Computed properties of Ac4SiGeI4 (P2/m)

Ac4SiGeI4 was built from Ac2GeI2 (R-3m; itself a constructed crystal) by replacing 50% of the Ge by Si in an ordered pattern.

How was it computed?
VASP relaxed the cell in rev-vdW-DF2, with PBE PAW potentials (Si, Ge_d, I, Ac), a 500 eV cutoff, Gaussian smearing of 0.02 eV. That geometry also served for TASK (VASP). A copy was also relaxed with the machine-learned potential PET-OMat-S+D3(BJ).

Computing times, on virtual CPUs of a shared Intel Xeon server
Method | k-points | One run
rev-vdW-DF2 (VASP) | 6×3×3 | 4.8 min on 6 CPUs
TASK (VASP) | 6×3×3 | 13 min on 1 CPU
Hartree-Fock (VASP) | 3×2×1 | 5.1 min on 4 CPUs
PET-OMat-S+D3(BJ) | n/a | under 1 s on 1 CPU
One run is the wall time to compute the 10-atom cell from scratch, at fixed geometry with those k-points, plus any analysis of its bands, orbitals and charges, which differs between methods.

Spin-orbit coupling is left out of the properties listed below, though the crystal holds Ac and I. The formation energy's elemental references include the I2 molecule. TASK is a meta-GGA for band gaps, whose exchange depends strongly on the kinetic energy density, with LDA correlation.

Where are the atoms?
{"space_group": "P2/m (No. 10)", "abc_angstrom": [8.005, 4.63, 11.292], "angles": [90, 103.61, 90], "sites": [["Si", "1a", 0, 0, 0], ["Ge", "1e", 0.5, 0.5, 0], ["I", "2m", 0.2164, 0, 0.6495], ["I", "2n", 0.2834, 0.5, 0.3509], ["Ac", "2n", 0.1135, 0.5, 0.8428], ["Ac", "2m", 0.3854, 0, 0.1575]]}

What does the calculation predict?
Property | rev-vdW-DF2 | PET-OMat-S+D3(BJ) | TASK
Band gap (eV) | 0.36 | n/a | 1.14
Formation energy (eV/atom) | −1.395 | −1.200 | n/a
Volume per atom (Å³) | 40.67 | 38.18 | n/a
Bulk modulus (GPa) | n/a | 26 | n/a

In rev-vdW-DF2 the gap is nearly direct in this ordered cell; the valence edge is mainly Ge p and Ac d; the conduction edge is mainly Ac d. Hartree-Fock typically makes a semiconductor's gap 5.9 eV too wide. Hartree-Fock in the program VASP disagrees on the band gap, giving 5.34 eV.

What is known of its stability?
At 0 K, PET-OMat-S+D3(BJ) finds no imaginary vibration in a supercell of 40 atoms.